Relaxed point defects in MgHgZn2Se4 (I-42m)

Each is one defect in a periodic cell, named by the atoms that it adds and removes. Nearby atoms may have rearranged, and its site needn't be the most stable one. Unless it was free, the lattice is the bulk crystal's, which may come from another functional.

One interstitial Cl atom (ClHg6Mg6Se24Zn12, charge +2, atomic moments summing to 0.7 μB), relaxed in r2SCAN+rVV10:
49
Lattice="2.8943 -8.683 -5.9226 2.8943 8.683 -5.9226 8.683 -2.8943 5.9226" pbc="T T T"
Zn 5.732 -2.805 -8.902
Zn 5.551 3.029 -8.841
Zn 8.635 -0.044 -8.331
Se 4.196 -4.23 -7.594
Se 4.235 1.529 -7.498
Se 7.119 -1.516 -7.324
Hg 6.008 -5.455 -6.239
Hg 5.513 5.533 -6.202
Mg 2.885 -8.556 -5.867
Mg 8.637 -2.882 -5.797
Hg 11.556 -0.008 -5.796
Hg 5.684 0.169 -5.771
Cl 3.964 -6.925 -4.469
Se 7.205 -4.329 -4.265
Se 13.071 -4.188 -4.31
Se 4.221 -1.466 -4.323
Se 10.063 -1.478 -4.264
Se 7.305 1.57 -4.29
Se 4.261 4.353 -4.281
Zn 8.655 -5.815 -2.963
Zn 5.733 -2.815 -2.991
Zn 2.831 0.021 -2.991
Zn 5.828 2.973 -2.975
Zn 11.532 -2.894 -2.915
Zn 8.708 0.062 -2.947
Zn 11.483 2.935 -2.927
Zn 8.779 5.67 -2.686
Se 4.378 -4.429 -1.704
Se 7.209 -1.379 -1.695
Se 4.379 1.447 -1.717
Se 10.11 -4.386 -1.61
Se 1.302 -1.314 -1.607
Se 10.146 -10.096 -1.542
Se 7.192 -7.127 -1.481
Se 10.139 1.459 -1.546
Se 7.129 4.415 -1.49
Mg 5.848 0.083 -0.159
Mg 5.748 -5.696 0.042
Mg 11.528 -5.745 -0.014
Hg 8.663 -2.842 -0.036
Mg 11.523 0.038 0.038
Hg 8.676 2.926 0.096
Se 4.891 -1.994 1.203
Se 3.265 -0.326 1.199
Se 10.086 -7.065 1.606
Se 7.182 -4.328 1.616
Se 10.121 -1.382 1.599
Se 7.116 1.384 1.596
Zn 8.625 -0.005 2.926

One interstitial Fe atom (FeHg6Mg6Se24Zn12, charge +2, atomic moments summing to 3.7 μB), relaxed in r2SCAN+rVV10:
49
Lattice="2.8943 -8.683 -5.9226 2.8943 8.683 -5.9226 8.683 -2.8943 5.9226" pbc="T T T"
Zn 5.957 -2.908 -8.833
Se 4.303 -4.322 -7.562
Se 7.317 -1.459 -7.483
Se 4.33 1.527 -7.483
Mg 2.889 -2.897 -5.909
Mg 8.699 -2.877 -5.91
Hg 5.804 0.016 -5.881
Mg 2.929 2.921 -5.904
Mg 8.65 2.89 -5.936
Hg 5.925 -6.035 -5.75
Se 7.246 -4.272 -4.357
Se 4.225 -7.32 -4.299
Se 13.124 -4.252 -4.253
Se 4.293 -1.496 -4.345
Se 10.096 -1.466 -4.337
Se 7.293 1.506 -4.302
Se 4.346 4.321 -4.336
Fe 11.574 -5.797 -3.165
Zn 5.789 -8.693 -2.976
Zn 2.879 -5.755 -2.954
Zn 5.733 -2.912 -2.974
Zn 2.879 -0.049 -2.984
Zn 8.71 0.024 -2.985
Zn 5.811 2.913 -2.977
Zn 8.518 -5.767 -2.935
Zn 11.572 -2.73 -2.916
Se 7.199 -1.413 -1.673
Se 4.367 1.41 -1.664
Se 10.13 -10.202 -1.579
Se 7.147 -7.206 -1.588
Se 4.382 -4.39 -1.607
Se 10.153 -4.376 -1.643
Se 1.418 -1.423 -1.603
Se 10.21 1.385 -1.6
Se 7.178 4.418 -1.605
Mg 5.747 -0.045 -0.118
Hg 8.691 2.9 -0.146
Hg 8.689 -8.634 0.004
Hg 2.965 -2.858 0.003
Hg 8.458 -2.734 0.162
Se 10.177 -7.183 1.592
Se 7.176 -4.443 1.61
Se 4.428 -1.366 1.596
Se 10.206 -1.414 1.577
Se 7.131 1.352 1.634
Zn 5.792 -2.908 2.932
Zn 8.71 -5.794 2.965
Zn 8.687 -0.157 2.99
Mg 8.719 -2.885 5.842

One interstitial Fe atom (FeHg6Mg6Se24Zn12, charge +4, atomic moments summing to 3.7 μB), relaxed in r2SCAN+rVV10:
49
Lattice="2.8943 -8.683 -5.9226 2.8943 8.683 -5.9226 8.683 -2.8943 5.9226" pbc="T T T"
Zn 5.959 -2.917 -8.869
Zn 8.667 0.001 -8.881
Zn 5.748 2.92 -8.835
Se 4.273 -4.279 -7.544
Se 7.285 -1.461 -7.509
Se 4.322 1.478 -7.486
Mg 8.652 -2.881 -5.896
Mg 2.932 2.892 -5.893
Mg 8.641 2.901 -5.885
Mg 2.885 -2.877 -5.78
Hg 5.82 0.012 -5.843
Hg 5.961 -6.079 -5.672
Se 10.08 -1.473 -4.354
Se 4.353 4.325 -4.366
Se 4.197 -7.314 -4.263
Se 13.014 -4.351 -4.292
Se 7.208 -4.249 -4.321
Se 4.295 -1.456 -4.288
Se 7.292 1.491 -4.28
Fe 11.553 -5.786 -3.02
Zn 8.704 -0.008 -2.972
Zn 5.797 2.918 -2.989
Zn 8.493 -5.74 -2.936
Zn 5.711 -2.887 -2.932
Zn 11.557 -2.724 -2.941
Zn 2.87 -0.025 -2.939
Zn 11.596 2.893 -2.93
Se 10.12 -10.179 -1.582
Se 7.138 -7.187 -1.584
Se 4.354 -4.383 -1.582
Se 10.166 -4.386 -1.619
Se 1.401 -1.416 -1.581
Se 7.198 -1.411 -1.643
Se 10.23 1.34 -1.624
Se 4.355 1.451 -1.648
Se 7.128 4.457 -1.638
Hg 8.678 2.898 -0.319
Mg 5.75 -0.005 -0.124
Hg 8.67 -8.63 0.016
Hg 2.971 -2.81 0.041
Hg 8.396 -2.655 0.252
Se 10.143 -7.205 1.625
Se 10.21 -1.403 1.61
Se 4.436 -1.322 1.602
Se 7.202 1.457 1.627
Se 7.173 -4.43 1.651
Zn 5.774 -2.886 2.945
Zn 8.682 -0.146 2.98
Mg 8.693 -2.87 5.881

One interstitial Fe atom (FeHg6Mg6Se24Zn12, atomic moments summing to 2.1 μB), loosely relaxed in r2SCAN+rVV10:
49
Lattice="2.8943 -8.683 -5.9226 2.8943 8.683 -5.9226 8.683 -2.8943 5.9226" pbc="T T T"
Zn 8.689 0.005 -8.869
Zn 5.935 -2.902 -8.796
Se 4.295 1.569 -7.461
Se 4.383 -4.257 -7.442
Se 7.377 -1.479 -7.445
Hg 5.785 0.003 -5.954
Mg 8.753 -2.956 -5.918
Mg 2.92 -2.867 -5.899
Mg 8.65 2.921 -5.904
Hg 5.838 -5.972 -5.847
Se 7.248 -4.293 -4.362
Se 10.142 -1.527 -4.358
Se 4.241 -7.332 -4.302
Se 4.307 -1.467 -4.315
Se 7.287 1.473 -4.335
Se 4.305 4.309 -4.339
Se 13.187 -4.264 -4.132
Fe 11.737 -6.224 -3.587
Zn 2.886 -5.771 -2.954
Zn 5.799 -2.877 -2.977
Zn 2.896 0.006 -2.967
Zn 8.714 -0.04 -3.028
Zn 5.809 2.903 -3.026
Zn 8.55 -5.78 -2.95
Zn 11.637 -2.809 -2.923
Se 10.229 -4.46 -1.696
Se 10.201 1.38 -1.72
Se 7.188 4.455 -1.736
Se 10.229 -10.205 -1.581
Se 4.399 -4.375 -1.624
Se 7.27 -1.457 -1.634
Se 1.414 -1.42 -1.62
Se 4.419 1.403 -1.644
Se 7.135 -7.183 -1.545
Hg 8.568 2.867 -0.151
Mg 5.809 -0.07 -0.119
Hg 8.718 -8.685 -0.045
Hg 8.796 -2.984 -0.012
Hg 2.92 -2.888 -0.001
Mg 11.515 0.084 0.006
Mg 11.569 5.7 -0.003
Se 10.202 -7.19 1.563
Se 7.202 -4.375 1.574
Se 4.385 -1.362 1.558
Se 10.205 -1.405 1.591
Se 6.922 1.211 1.759
Zn 8.701 -5.791 2.908
Zn 5.839 -2.825 2.894
Zn 8.762 -0.027 2.982

One interstitial Fe atom (FeHg6Mg6Se24Zn12, charge -2, atomic moments summing to 3.6 μB), loosely relaxed in r2SCAN+rVV10:
49
Lattice="2.8943 -8.683 -5.9226 2.8943 8.683 -5.9226 8.683 -2.8943 5.9226" pbc="T T T"
Zn 5.728 -2.93 -8.992
Se 4.368 1.377 -7.728
Se 7.282 -1.53 -7.626
Se 4.444 -4.213 -7.309
Mg 3.117 2.866 -6.137
Mg 8.655 -2.931 -6.005
Hg 5.841 0.004 -5.99
Hg 5.886 -5.963 -5.886
Se 4.207 -1.438 -4.468
Se 4.352 4.365 -4.473
Se 4.301 -7.441 -4.391
Se 12.811 -4.65 -4.45
Se 7.304 -4.338 -4.367
Se 10.111 -1.588 -4.433
Se 7.28 1.524 -4.394
Se 9.865 -7.468 -3.52
Zn 5.726 -2.871 -3.186
Zn 2.946 -5.842 -3.088
Zn 8.762 -0.052 -3.067
Zn 5.76 2.945 -3.062
Zn 5.874 -8.736 -3.006
Zn 11.536 -3.112 -3.035
Zn 3.019 -0.015 -2.891
Zn 8.683 -5.521 -2.699
Se 7.05 -1.338 -1.953
Se 10.386 1.311 -1.793
Se 7.144 4.513 -1.781
Se 4.368 -4.363 -1.74
Se 1.431 -1.4 -1.665
Se 7.087 -7.156 -1.567
Se 4.525 1.382 -1.574
Se 10.221 -10.389 -1.424
Se 9.978 -3.997 -1.379
Hg 7.915 2.245 -0.553
Mg 11.445 -5.633 -0.181
Hg 8.626 -8.698 -0.079
Mg 5.707 -5.713 -0.056
Hg 3.02 -2.793 -0.024
Mg 6.151 0.124 0.038
Mg 11.502 5.462 0.131
Hg 7.994 -2.096 0.662
Fe 8.823 0.361 1.016
Se 10.29 -7.241 1.412
Se 4.535 -1.333 1.502
Se 7.237 -4.506 1.554
Se 10.605 -1.054 1.784
Zn 8.85 -5.866 2.831
Zn 5.898 -2.908 2.872
Zn 8.76 -0.034 3.5

One interstitial Fe atom (FeHg6Mg6Se24Zn12, charge -4), loosely relaxed in r2SCAN+rVV10:
49
Lattice="2.8943 -8.683 -5.9226 2.8943 8.683 -5.9226 8.683 -2.8943 5.9226" pbc="T T T"
Zn 6.084 -2.779 -8.71
Zn 8.731 0.092 -8.673
Zn 5.739 2.967 -8.689
Se 4.373 -3.875 -7.436
Se 4.171 1.583 -7.351
Se 7.481 -1.444 -7.239
Hg 4.859 -6.64 -6.691
Hg 5.691 -0.044 -5.891
Mg 3.094 -8.589 -5.839
Mg 8.691 -3.112 -5.738
Se 6.942 -4.493 -4.564
Se 7.372 1.429 -4.387
Se 10.138 -1.541 -4.315
Se 4.278 4.32 -4.343
Se 13.374 -4.285 -4.198
Se 4.239 -1.46 -4.215
Se 4.211 -7.297 -3.887
Fe 11.845 -6.236 -3.761
Zn 8.419 -5.83 -3.238
Zn 5.872 2.865 -3.117
Zn 5.906 -2.903 -3.029
Zn 11.745 -2.85 -2.987
Zn 8.705 -0.086 -2.893
Zn 2.944 0.231 -2.86
Zn 11.435 2.882 -2.949
Se 10.522 -4.873 -2.406
Se 6.957 4.667 -1.911
Se 1.356 -1.401 -1.678
Se 7.42 -1.677 -1.555
Se 4.678 1.475 -1.592
Se 10.015 1.474 -1.563
Se 10.151 -10.224 -1.487
Se 7.224 -7.059 -1.458
Se 4.384 -4.263 -1.525
Mg 6.009 -0.102 -0.178
Mg 11.354 -5.47 -0.018
Hg 8.129 3.316 0.011
Hg 8.733 -8.645 0.055
Mg 5.779 -5.657 0.075
Hg 9.395 -3.508 0.085
Hg 2.839 -2.739 0.056
Mg 11.38 0.135 0.06
Se 4.361 -1.173 1.54
Se 10.203 -7.126 1.656
Se 7.103 -4.282 1.682
Se 10.128 -1.262 1.697
Se 6.985 1.036 1.831
Zn 5.757 -2.696 2.899
Zn 8.816 0.082 3.215

One interstitial Fe atom (FeHg6Mg6Se24Zn12, charge -3, atomic moments summing to 4.3 μB), loosely relaxed in r2SCAN+rVV10:
49
Lattice="2.8943 -8.683 -5.9226 2.8943 8.683 -5.9226 8.683 -2.8943 5.9226" pbc="T T T"
Zn 5.998 -2.655 -8.92
Zn 8.76 0.003 -8.676
Zn 5.771 2.927 -8.745
Se 4.271 -3.843 -7.58
Se 7.45 -1.562 -7.34
Se 4.222 1.575 -7.347
Hg 4.928 -6.408 -6.572
Hg 5.758 -0.048 -5.961
Mg 3.106 -8.479 -5.929
Mg 8.674 -3.245 -5.828
Mg 8.627 3.004 -5.838
Se 6.842 -4.48 -4.618
Se 10.053 -1.53 -4.532
Se 7.259 1.475 -4.359
Se 13.251 -4.023 -4.271
Se 4.325 -1.477 -4.278
Se 4.334 4.343 -4.279
Se 4.271 -7.361 -3.93
Fe 11.633 -5.895 -3.529
Zn 8.225 -5.851 -3.257
Zn 11.637 -2.63 -3.051
Zn 8.578 -0.163 -3.072
Zn 5.925 -2.894 -3.005
Zn 3.011 0.149 -2.944
Zn 5.874 2.893 -2.892
Zn 8.52 5.763 -2.822
Se 10.11 -4.453 -2.345
Se 10.458 1.124 -2.162
Se 1.416 -1.357 -1.655
Se 4.383 -4.291 -1.556
Se 7.469 -1.688 -1.55
Se 10.116 -10.197 -1.535
Se 4.587 1.358 -1.528
Se 7.169 -7.094 -1.441
Se 7.33 4.176 -1.438
Mg 11.379 -5.394 -0.115
Mg 5.936 -0.263 -0.139
Hg 9.224 2.28 -0.071
Hg 2.882 -2.797 0.037
Mg 11.416 0.233 0.038
Hg 8.779 -8.581 0.062
Hg 9.568 -3.572 0.544
Se 10.375 -7.135 1.529
Se 7.048 -4.247 1.653
Se 4.37 -1.358 1.651
Se 6.87 1.177 1.728
Se 10.215 -1.138 1.768
Zn 8.717 -5.672 2.749
Zn 8.635 0.069 3.118

One interstitial Fe atom (FeHg6Mg6Se24Zn12, charge -1, atomic moments summing to 1.4 μB), loosely relaxed in r2SCAN+rVV10:
49
Lattice="2.8943 -8.683 -5.9226 2.8943 8.683 -5.9226 8.683 -2.8943 5.9226" pbc="T T T"
Zn 6.013 -2.837 -8.749
Se 4.332 -4.115 -7.442
Se 7.422 -1.421 -7.394
Se 4.305 1.61 -7.432
Hg 5.633 -5.947 -6.041
Mg 8.751 -2.955 -5.861
Hg 5.774 0.032 -5.908
Mg 8.653 2.974 -5.855
Mg 2.902 8.571 -5.908
Se 7.147 -4.314 -4.445
Se 4.23 -7.332 -4.28
Se 10.157 -1.497 -4.343
Se 4.283 -1.449 -4.307
Se 7.304 1.488 -4.302
Se 4.306 4.311 -4.296
Se 13.223 -4.317 -4.161
Fe 11.691 -6.297 -3.608
Zn 8.429 -5.816 -3.081
Zn 2.896 -5.741 -2.954
Zn 5.829 -2.843 -2.986
Zn 11.724 -2.759 -2.963
Zn 8.687 -0.065 -2.964
Zn 5.795 2.88 -2.983
Zn 5.819 -8.645 -2.949
Zn 2.907 0.058 -2.948
Se 10.424 -4.708 -2.147
Se 10.201 1.368 -1.689
Se 7.142 4.485 -1.724
Se 4.408 -4.353 -1.619
Se 7.355 -1.572 -1.594
Se 1.415 -1.418 -1.629
Se 4.464 1.364 -1.591
Se 10.2 -10.212 -1.519
Se 7.118 -7.142 -1.526
Hg 8.508 2.878 -0.155
Hg 9.191 -3.279 -0.059
Mg 5.861 -0.177 -0.148
Hg 8.711 -8.63 -0.026
Mg 11.457 -5.592 0.005
Hg 2.893 -2.893 0.001
Mg 11.488 0.089 0.065
Se 10.204 -7.145 1.571
Se 7.19 -4.329 1.604
Se 4.368 -1.367 1.563
Se 10.197 -1.337 1.686
Se 6.885 1.127 1.745
Zn 8.641 -5.776 2.916
Zn 5.823 -2.827 2.909
Zn 8.717 -0.041 3.055

One interstitial Fe atom (FeHg6Mg6Se24Zn12, charge +1, atomic moments summing to 2.9 μB), loosely relaxed in r2SCAN+rVV10:
49
Lattice="2.8943 -8.683 -5.9226 2.8943 8.683 -5.9226 8.683 -2.8943 5.9226" pbc="T T T"
Zn 8.684 -0.003 -8.879
Zn 5.782 2.905 -8.864
Zn 5.906 -2.897 -8.789
Se 4.288 -4.301 -7.526
Se 7.346 -1.479 -7.452
Se 4.308 1.56 -7.443
Mg 2.904 -2.895 -5.891
Mg 8.729 -2.922 -5.896
Hg 5.795 0.003 -5.912
Mg 8.648 2.9 -5.916
Hg 5.805 -5.888 -5.82
Se 4.246 -7.319 -4.298
Se 7.274 -4.292 -4.324
Se 4.307 -1.492 -4.319
Se 10.102 -1.496 -4.316
Se 7.273 1.499 -4.313
Se 4.299 4.334 -4.324
Se 13.199 -4.166 -4.147
Fe 11.558 -5.803 -3.544
Zn 5.774 -2.904 -2.961
Zn 2.898 -0.02 -2.969
Zn 8.686 0.003 -2.999
Zn 5.769 2.897 -2.996
Zn 8.578 -5.778 -2.907
Zn 11.58 -2.763 -2.871
Se 10.205 1.388 -1.664
Se 7.158 4.433 -1.684
Se 10.144 -10.227 -1.556
Se 7.144 -7.198 -1.558
Se 4.386 -4.383 -1.6
Se 10.188 -4.402 -1.607
Se 1.419 -1.424 -1.615
Se 7.211 -1.413 -1.637
Se 4.357 1.429 -1.625
Hg 8.674 2.915 -0.197
Mg 5.758 -0.023 -0.105
Hg 8.68 -8.661 0.006
Hg 2.933 -2.874 0.012
Mg 0.033 -0.026 -0.049
Mg 11.553 0.063 0.028
Hg 8.608 -2.836 0.068
Se 10.191 -7.206 1.589
Se 7.19 -4.412 1.592
Se 4.404 -1.361 1.58
Se 10.196 -1.404 1.6
Se 7.056 1.25 1.728
Zn 8.718 -5.792 2.927
Zn 5.8 -2.878 2.908
Zn 8.694 -0.125 3.027

One interstitial Fe atom (FeHg6Mg6Se24Zn12, charge +3, atomic moments summing to 4.4 μB), relaxed in r2SCAN+rVV10:
49
Lattice="2.8943 -8.683 -5.9226 2.8943 8.683 -5.9226 8.683 -2.8943 5.9226" pbc="T T T"
Zn 5.975 -2.918 -8.881
Zn 8.681 -0.03 -8.905
Zn 5.775 2.927 -8.853
Se 4.28 -4.28 -7.558
Se 7.287 -1.466 -7.508
Se 4.333 1.488 -7.497
Mg 8.665 -2.878 -5.926
Hg 5.814 0.014 -5.873
Mg 2.938 2.89 -5.921
Mg 8.656 2.88 -5.939
Mg 2.901 -2.884 -5.787
Hg 5.964 -6.107 -5.671
Se 10.081 -1.482 -4.361
Se 4.343 4.313 -4.373
Se 4.197 -7.341 -4.277
Se 7.24 -4.269 -4.347
Se 13.026 -4.347 -4.298
Se 4.32 -1.466 -4.294
Se 7.295 1.502 -4.301
Fe 11.57 -5.792 -3.044
Zn 8.717 0.018 -3.002
Zn 5.812 2.931 -3.007
Zn 8.499 -5.772 -2.942
Zn 5.735 -2.921 -2.942
Zn 11.565 -2.717 -2.945
Zn 2.881 -0.042 -2.938
Se 7.223 -1.415 -1.666
Se 4.376 1.446 -1.659
Se 10.123 -10.186 -1.593
Se 7.151 -7.217 -1.601
Se 4.378 -4.392 -1.588
Se 10.182 -4.407 -1.636
Se 1.41 -1.42 -1.584
Se 10.243 1.349 -1.632
Se 7.148 4.464 -1.648
Hg 8.685 2.903 -0.341
Mg 5.761 -0.027 -0.139
Hg 8.68 -8.633 0.005
Hg 2.977 -2.84 0.007
Hg 8.397 -2.677 0.248
Se 10.165 -7.21 1.611
Se 7.172 -4.457 1.624
Se 10.226 -1.414 1.593
Se 4.447 -1.333 1.577
Se 7.225 1.442 1.613
Zn 5.793 -2.885 2.903
Zn 8.727 -5.787 2.969
Zn 8.698 -0.171 2.985
Mg 8.704 -2.871 5.836

One interstitial N atom (Hg6Mg6NSe24Zn12, charge -3), relaxed in r2SCAN+rVV10:
49
Lattice="2.8943 -8.683 -5.9226 2.8943 8.683 -5.9226 8.683 -2.8943 5.9226" pbc="T T T"
Zn 5.41 -3.077 -9.317
Zn 8.657 -0.086 -8.783
Zn 5.747 2.85 -8.838
Se 7.211 -1.64 -7.582
Se 4.35 -4.308 -7.366
Se 4.161 1.728 -7.318
Hg 5.715 -0.032 -6.167
Mg 8.657 -2.987 -5.998
Hg 11.699 -0.183 -5.979
Mg 2.944 -2.879 -5.905
Mg 8.615 2.881 -5.871
Hg 5.823 -5.774 -5.794
Hg 5.682 5.656 -5.832
Se 10.06 -1.591 -4.431
Se 7.227 1.367 -4.4
Se 4.343 -7.293 -4.256
Se 4.323 -1.48 -4.297
Se 7.311 -4.243 -4.236
Se 13.162 -3.79 -4.149
Se 4.513 4.133 -4.122
Zn 8.689 -0.08 -3.135
Zn 5.784 -2.867 -2.926
Zn 2.88 -0.089 -2.892
Zn 8.749 5.787 -2.877
Zn 8.575 -5.819 -2.831
Zn 11.549 -2.692 -2.822
Zn 5.955 2.724 -2.845
Se 10.218 1.277 -1.96
Se 4.383 -4.387 -1.595
Se 10.195 -4.4 -1.587
Se 7.207 -1.384 -1.583
Se 7.126 -7.249 -1.461
Se 1.359 -1.505 -1.549
Se 4.364 1.338 -1.528
Se 7.334 4.281 -1.508
Mg 11.577 -11.456 -0.062
Hg 8.74 -2.875 0.01
Mg 5.726 -0.086 0.067
Hg 8.882 2.949 0.076
Mg 11.296 0.391 0.228
N 10.155 1.701 1.228
Se 10.238 -7.234 1.527
Se 7.175 -4.377 1.554
Se 10.227 -1.543 1.649
Se 6.871 1.43 1.637
Se 4.342 -1.5 1.657
Zn 9.047 0.594 2.398
Zn 8.69 -5.847 2.828
Se 7.41 -1.411 4.156

One interstitial N atom (Hg6Mg6NSe24Zn12, charge -1), loosely relaxed in r2SCAN+rVV10:
49
Lattice="2.8943 -8.683 -5.9226 2.8943 8.683 -5.9226 8.683 -2.8943 5.9226" pbc="T T T"
Zn 5.849 -2.757 -8.99
Zn 8.922 -0.368 -8.468
Se 4.108 -4.015 -7.774
Se 4.404 1.546 -7.614
Se 7.239 -1.621 -7.31
Mg 2.962 2.903 -5.976
Hg 5.202 -5.367 -5.874
Hg 5.721 0.069 -5.868
Mg 8.667 2.901 -5.914
Mg 3.072 -8.334 -5.807
Mg 8.691 -3.023 -5.79
Hg 11.687 -0.035 -5.803
N 3.913 -6.779 -4.746
Se 5.319 -8.144 -4.574
Se 13.143 -4.11 -4.376
Se 4.31 4.356 -4.365
Se 7.152 -4.356 -4.292
Se 4.229 -1.456 -4.309
Se 10.044 -1.479 -4.272
Se 7.258 1.539 -4.289
Zn 3.146 -5.885 -3.214
Zn 8.6 -5.822 -2.941
Zn 11.586 -2.864 -2.927
Zn 5.772 -2.844 -2.929
Zn 8.622 0.022 -2.912
Zn 2.856 0.083 -2.935
Zn 5.73 2.919 -2.926
Zn 8.844 5.614 -2.868
Se 10.209 -10.153 -1.616
Se 4.397 -4.42 -1.635
Se 10.036 -4.276 -1.622
Se 1.347 -1.337 -1.603
Se 10.187 1.414 -1.594
Se 4.162 1.655 -1.591
Se 6.993 -1.228 -1.544
Se 7.209 4.359 -1.543
Se 7.249 -7.251 -1.449
Hg 2.9 -2.825 -0.072
Mg 11.466 -5.658 -0.047
Hg 8.534 -2.72 -0.026
Mg 5.385 0.167 0.066
Hg 8.765 2.925 0.085
Se 10.151 -1.334 1.541
Se 7.079 1.443 1.529
Se 10.26 -7.157 1.616
Se 7.277 -4.45 1.568
Se 4.569 -1.652 1.674
Zn 8.592 0.051 2.869
Zn 8.757 -5.801 2.967

One interstitial N atom (Hg6Mg6NSe24Zn12, charge +1, atomic moments summing to 1.4 μB), loosely relaxed in r2SCAN+rVV10:
49
Lattice="2.8943 -8.683 -5.9226 2.8943 8.683 -5.9226 8.683 -2.8943 5.9226" pbc="T T T"
Zn 5.802 -2.898 -8.925
Zn 5.617 2.888 -8.927
Zn 8.986 -0.378 -8.605
Se 4.248 -4.262 -7.556
Se 7.243 -1.536 -7.452
Se 4.259 1.457 -7.495
Hg 6.149 -5.42 -6.275
Hg 5.719 5.764 -6.007
Mg 8.72 -2.893 -5.874
Mg 2.888 2.895 -5.904
Mg 14.324 -2.698 -5.816
Hg 11.604 0.028 -5.836
Hg 5.764 0.057 -5.844
Se 5.094 -7.526 -4.536
N 3.419 -7.053 -4.392
Se 7.308 -4.281 -4.27
Se 13.076 -4.278 -4.295
Se 4.265 -1.487 -4.303
Se 10.109 -1.499 -4.291
Se 7.342 1.487 -4.324
Se 4.315 4.279 -4.314
Zn 8.714 -5.839 -2.962
Zn 5.863 2.896 -2.992
Zn 8.728 5.718 -2.957
Zn 5.726 -2.902 -2.949
Zn 11.553 -2.94 -2.921
Zn 2.843 -0.015 -2.936
Zn 8.701 -0.02 -2.938
Zn 11.549 2.957 -2.885
Se 4.326 -4.464 -1.672
Se 4.455 1.367 -1.66
Se 10.111 -10.124 -1.622
Se 7.203 -7.216 -1.592
Se 10.134 -4.408 -1.582
Se 7.181 -1.434 -1.617
Se 10.18 1.397 -1.578
Se 7.193 4.397 -1.578
Se 1.315 -1.29 -1.497
Mg 5.771 -5.785 -0.04
Mg 11.561 -5.766 0.013
Hg 8.661 -2.883 0.028
Mg 5.835 -0.017 -0.006
Hg 8.708 2.911 0.005
Se 4.466 -1.526 1.539
Se 10.124 -7.086 1.629
Se 7.188 -4.422 1.583
Se 10.174 -1.406 1.609
Se 7.206 1.397 1.586
Zn 8.671 -0.025 2.941

One interstitial N atom (Hg6Mg6NSe24Zn12, charge +3), loosely relaxed in r2SCAN+rVV10:
49
Lattice="2.8943 -8.683 -5.9226 2.8943 8.683 -5.9226 8.683 -2.8943 5.9226" pbc="T T T"
Se 6.785 0.099 -10.57
Zn 5.842 -2.887 -8.846
Zn 9.072 -0.263 -8.463
Se 4.25 -4.201 -7.527
Se 4.391 1.61 -7.514
Se 7.267 -1.439 -7.412
Hg 6.01 -5.423 -6.091
Hg 5.662 5.642 -6.093
Mg 2.939 -2.735 -5.906
Mg 2.971 2.975 -5.886
Mg 8.73 -2.83 -5.806
Hg 5.774 0.162 -5.786
N 3.913 -6.98 -4.263
Se 13.232 -4.104 -4.346
Se 10.112 -1.379 -4.251
Se 7.287 -4.226 -4.228
Se 4.3 -1.388 -4.249
Se 7.354 1.59 -4.244
Se 4.363 4.335 -4.241
Zn 2.927 -5.725 -3.053
Zn 8.71 -5.694 -2.888
Zn 5.814 -2.736 -2.905
Zn 11.621 -2.718 -2.897
Zn 2.912 0.131 -2.938
Zn 8.745 0.121 -2.885
Zn 5.893 2.965 -2.888
Se 4.434 -4.354 -1.665
Se 10.179 -10.167 -1.553
Se 10.241 -4.282 -1.625
Se 7.218 -7.087 -1.528
Se 7.242 -1.287 -1.546
Se 1.35 -1.239 -1.517
Se 4.416 1.493 -1.544
Se 10.284 1.605 -1.536
Se 7.343 4.54 -1.534
Mg 10.3 4.651 -1.124
Hg 8.706 -8.651 0.04
Mg 5.777 -5.684 0.048
Hg 8.746 -2.811 -0.013
Mg 5.77 0.042 0.035
Hg 8.336 2.591 -0.029
Se 10.244 -7.107 1.545
Se 4.241 -1.363 1.49
Se 7.226 -4.273 1.633
Se 10.224 -1.332 1.591
Se 7.132 1.34 1.778
Zn 8.824 -5.716 2.841
Zn 5.801 -2.612 2.791
Zn 8.766 -0.071 3.032

One interstitial N atom (Hg6Mg6NSe24Zn12, charge -2, atomic moments summing to 0.7 μB), loosely relaxed in r2SCAN+rVV10:
49
Lattice="2.8943 -8.683 -5.9226 2.8943 8.683 -5.9226 8.683 -2.8943 5.9226" pbc="T T T"
Zn 5.527 -3.069 -9.178
Zn 8.641 -0.07 -8.811
Zn 5.72 2.871 -8.848
Se 7.17 -1.615 -7.613
Se 4.147 1.671 -7.385
Se 4.342 -4.287 -7.281
Hg 5.686 -0.04 -6.111
Mg 8.636 -2.957 -6.016
Mg 2.874 -2.872 -5.861
Mg 8.638 2.865 -5.912
Hg 5.802 -5.829 -5.777
Hg 5.753 5.711 -5.847
Se 10.019 -1.521 -4.43
Se 7.211 1.402 -4.408
Se 4.272 -7.318 -4.255
Se 7.313 -4.271 -4.274
Se 13.036 -3.928 -4.276
Se 4.319 -1.497 -4.291
Se 4.527 4.153 -4.179
Zn 8.638 -0.043 -3.1
Zn 8.643 -5.809 -2.906
Zn 5.792 -2.899 -2.946
Zn 11.503 -2.715 -2.892
Zn 2.906 -0.096 -2.876
Zn 8.729 5.802 -2.877
Zn 5.941 2.767 -2.835
Se 10.118 1.358 -1.838
Se 4.377 -4.398 -1.61
Se 10.193 -4.397 -1.605
Se 7.196 -1.402 -1.595
Se 7.158 -7.231 -1.549
Se 1.36 -1.485 -1.538
Se 4.371 1.356 -1.523
Se 7.321 4.306 -1.506
Mg 11.543 -11.458 -0.087
Hg 8.786 -8.841 -0.086
Hg 8.705 -2.904 0.004
Mg 5.777 -0.051 0.044
Hg 8.918 2.888 0.119
Mg 11.342 0.316 0.198
N 10.309 1.636 1.362
Se 10.149 -7.221 1.571
Se 7.143 -4.381 1.562
Se 10.252 -1.582 1.625
Se 4.375 -1.436 1.646
Se 7.064 1.453 1.581
Zn 9.165 0.497 2.514
Zn 8.647 -5.804 2.888
Se 7.404 -1.388 4.141
